Relaxed point defects in AgAlSe2 (I-42d)

Each is one defect in a periodic cell, named by the atoms that it adds and removes. Nearby atoms may have rearranged, and its site needn't be the most stable one. Unless it was free, the lattice is the bulk crystal's, which may come from another functional.

Be in place of one Al atom (Ag12Al11BeSe24, charge +1), loosely relaxed in r2SCAN:
48
Lattice="2.9999 8.9997 -5.4694 -8.9997 2.9999 -5.4694 -2.9999 8.9997 5.4694" pbc="T T T"
Ag -5.926 8.939 -8.342
Al -3.081 11.953 -8.226
Ag -6.01 14.973 -8.175
Se -4.578 10.693 -6.898
Se -7.462 13.216 -6.877
Se -7.472 7.364 -6.813
Be -6.007 11.964 -5.902
Ag -2.984 8.966 -5.648
Al -0.023 11.95 -5.458
Ag -8.999 20.984 -5.463
Al -6.05 6.077 -5.371
Se 1.27 7.451 -4.152
Se -1.298 10.402 -4.173
Se -7.22 16.376 -4.207
Se -7.306 4.513 -4.092
Se -4.684 7.593 -4.087
Se -5.169 12.88 -3.953
Se -6.845 11.09 -3.917
Al 0.054 8.991 -2.788
Al -5.822 9.139 -2.669
Ag -2.912 11.917 -2.744
Al -6.138 14.885 -2.698
Al -0.027 14.97 -2.716
Ag -3.051 18.027 -2.67
Ag -9.058 11.997 -2.602
Ag -3.086 6.033 -2.54
Se -7.491 7.845 -1.53
Se -4.513 16.139 -1.483
Se -1.485 1.729 -1.354
Se -1.498 7.826 -1.351
Se -1.537 13.684 -1.383
Se -4.573 4.184 -1.334
Se -10.507 10.227 -1.348
Se -4.423 10.356 -1.198
Se -7.584 13.734 -1.227
Ag -5.49 6.466 -0.564
Ag -0.437 5.734 -0.368
Ag 0.006 11.932 -0.1
Al -8.964 8.985 -0.001
Al -3.038 14.951 -0.004
Al -2.921 9.053 0.126
Ag -6.005 12.054 0.12
Se -1.778 4.435 1.419
Se -4.247 7.559 1.441
Se -7.737 10.487 1.377
Se -1.653 10.567 1.447
Se -4.308 13.551 1.467
Al -2.988 12.042 2.786

Be in place of one Al atom (Ag24Al23BeSe48, charge -1), relaxed in r2SCAN:
96
Lattice="-5.9998 5.9998 -10.9388 -8.9997 -8.9997 -5.4694 -8.9997 8.9997 5.4694" pbc="T T T"
Se -13.282 -1.489 -15.028
Ag -15.051 -0.045 -13.603
Se -19.483 1.725 -12.281
Se -13.504 1.727 -12.306
Se -13.58 -4.177 -12.237
Ag -12.06 -5.929 -11.011
Ag -17.931 -0.062 -10.999
Ag -12.08 -0.056 -10.876
Al -20.996 3.001 -10.925
Al -15.004 2.998 -10.938
Al -9.004 3.005 -10.925
Ag -18.013 5.996 -10.915
Ag -6.007 5.997 -10.913
Se -10.283 -4.499 -9.574
Se -13.823 -1.577 -9.64
Se -16.276 1.504 -9.57
Se -10.288 1.482 -9.589
Se -13.723 4.507 -9.577
Se -7.728 4.485 -9.554
Se -16.265 7.508 -9.578
Se -10.247 7.492 -9.553
Se -19.752 4.512 -9.548
Ag -12.052 -2.955 -8.272
Al -14.981 -0.052 -8.257
Al -9.002 0.009 -8.2
Ag -18.005 3 -8.216
Ag -11.995 2.997 -8.199
Al -14.994 6.005 -8.205
Al -8.946 6.019 -8.15
Ag -18.004 8.992 -8.195
Ag -11.976 9.003 -8.201
Ag -5.952 3.045 -8.135
Al -21.057 5.986 -8.149
Se -13.507 1.253 -6.86
Se -10.495 -7.274 -6.833
Se -16.507 -1.273 -6.847
Se -10.506 -1.281 -6.849
Se -7.51 1.289 -6.834
Se -16.5 4.734 -6.84
Se -10.499 4.722 -6.836
Se -7.425 7.18 -6.765
Se -19.509 7.283 -6.831
Se -13.495 7.279 -6.834
Se -16.504 10.732 -6.839
Ag -14.996 -3 -5.493
Ag -9.008 -2.993 -5.463
Al -17.997 0.002 -5.484
Al -12.001 0.002 -5.483
Al -6.003 0.02 -5.473
Ag -14.992 2.99 -5.49
Al -18.013 6.005 -5.471
Al -11.985 6.001 -5.468
Be -6.002 6 -5.472
Ag -15.003 9.005 -5.466
Ag -8.943 3.069 -5.396
Se -7.177 4.575 -4.173
Se -10.72 -4.502 -4.089
Se -13.271 -1.5 -4.104
Se -7.273 -1.492 -4.105
Se -16.729 1.504 -4.105
Se -10.722 1.511 -4.122
Se -4.723 1.51 -4.109
Se -13.276 4.498 -4.108
Se -16.731 7.502 -4.101
Se -10.715 7.502 -4.101
Se -13.281 10.505 -4.092
Al -6.013 3.058 -2.785
Ag -8.938 5.956 -2.802
Al -11.998 -2.998 -2.728
Al -6.008 -2.995 -2.728
Ag -15.003 0.001 -2.74
Ag -8.997 0.019 -2.734
Ag -3.009 0.01 -2.742
Al -18.005 3.008 -2.737
Al -11.994 3.001 -2.74
Ag -15.001 6.001 -2.736
Al -11.993 9 -2.739
Se -10.5 -1.711 -1.365
Se -4.501 -1.721 -1.364
Se -13.496 1.73 -1.367
Se -7.485 1.751 -1.383
Se -16.499 4.276 -1.363
Se -10.494 4.286 -1.381
Se -4.485 4.274 -1.374
Se -13.503 7.733 -1.368
Se -10.516 10.286 -1.355
Ag -5.994 0.027 0.002
Al -15.006 2.992 0.01
Al -8.992 3.008 -0.015
Al -3.003 3.004 0.005
Ag -12.005 5.999 -0.003
Se -13.73 4.504 1.37
Se -7.719 4.5 1.37
Se -10.27 7.504 1.367
Al -8.996 6.001 2.735
Se -7.498 7.274 4.107

Be in place of one Al atom (Ag24Al23BeSe48, atomic moments summing to 0.7 μB), relaxed in r2SCAN:
96
Lattice="-5.9998 5.9998 -10.9388 -8.9997 -8.9997 -5.4694 -8.9997 8.9997 5.4694" pbc="T T T"
Se -13.295 -1.483 -15.03
Ag -15.058 -0.034 -13.61
Se -19.493 1.731 -12.291
Se -13.504 1.72 -12.312
Se -13.584 -4.187 -12.235
Ag -12.048 -5.944 -11.018
Ag -12.07 -0.047 -10.889
Al -21.004 3.011 -10.93
Al -15.006 3.001 -10.941
Al -9 3.01 -10.942
Ag -18.013 5.998 -10.92
Ag -6.009 6.002 -10.925
Se -10.287 -4.505 -9.589
Se -13.806 -1.588 -9.649
Se -16.29 1.496 -9.588
Se -10.288 1.495 -9.599
Se -13.72 4.503 -9.57
Se -7.711 4.475 -9.554
Se -16.271 7.509 -9.575
Se -10.253 7.493 -9.559
Se -19.751 4.516 -9.546
Ag -12.037 -2.96 -8.273
Al -14.988 -0.057 -8.267
Al -9.013 0.002 -8.215
Ag -18.001 2.999 -8.221
Ag -11.993 3.001 -8.201
Al -21.06 5.992 -8.158
Al -14.998 6.005 -8.206
Al -8.946 6.014 -8.169
Ag -18.005 8.996 -8.196
Ag -11.986 9.002 -8.21
Ag -5.942 3.034 -8.144
Se -16.51 -1.282 -6.854
Se -10.505 -1.288 -6.851
Se -13.513 1.253 -6.873
Se -10.505 -7.283 -6.839
Se -7.51 1.283 -6.848
Se -16.506 4.73 -6.844
Se -10.487 4.716 -6.839
Se -7.417 7.179 -6.774
Se -19.513 7.287 -6.834
Se -13.49 7.275 -6.839
Se -16.5 10.728 -6.843
Ag -8.946 8.945 -5.564
Ag -9.005 -2.993 -5.469
Al -17.993 -0.004 -5.476
Al -12.003 0.001 -5.491
Al -5.99 0.013 -5.484
Ag -14.992 2.992 -5.491
Al -18.011 6.008 -5.476
Al -11.985 5.996 -5.473
Be -5.997 5.996 -5.474
Ag -14.998 9.001 -5.477
Ag -8.945 3.046 -5.412
Se -7.192 4.582 -4.187
Se -10.715 -4.5 -4.096
Se -13.278 -1.494 -4.112
Se -7.271 -1.491 -4.113
Se -16.721 1.504 -4.112
Se -10.724 1.508 -4.123
Se -4.716 1.511 -4.119
Se -13.277 4.499 -4.112
Se -16.722 7.501 -4.105
Se -10.706 7.506 -4.113
Se -13.286 10.502 -4.103
Ag -3.012 0.007 -2.752
Al -6.015 3.057 -2.792
Ag -8.948 5.955 -2.797
Al -12.001 -2.995 -2.741
Al -5.998 -2.996 -2.736
Ag -15.005 0.002 -2.742
Ag -8.996 0.014 -2.74
Al -18.013 2.992 -2.746
Al -12.003 3 -2.737
Ag -15.002 5.994 -2.737
Al -11.991 9.004 -2.746
Se -10.504 -1.714 -1.37
Se -4.503 -1.712 -1.37
Se -13.505 1.722 -1.365
Se -7.483 1.75 -1.389
Se -16.515 4.273 -1.376
Se -10.497 4.287 -1.386
Se -4.488 4.28 -1.382
Se -13.494 7.722 -1.382
Se -10.503 10.281 -1.358
Ag -5.997 0.024 0.001
Al -15.015 2.998 0
Al -8.995 3.009 -0.016
Al -3.002 3.003 -0.003
Ag -12.006 5.992 -0.004
Ag -5.999 5.999 -0.016
Se -13.729 4.496 1.368
Se -7.721 4.501 1.367
Se -10.281 7.499 1.36
Al -8.998 6.005 2.729
Se -7.503 7.28 4.103
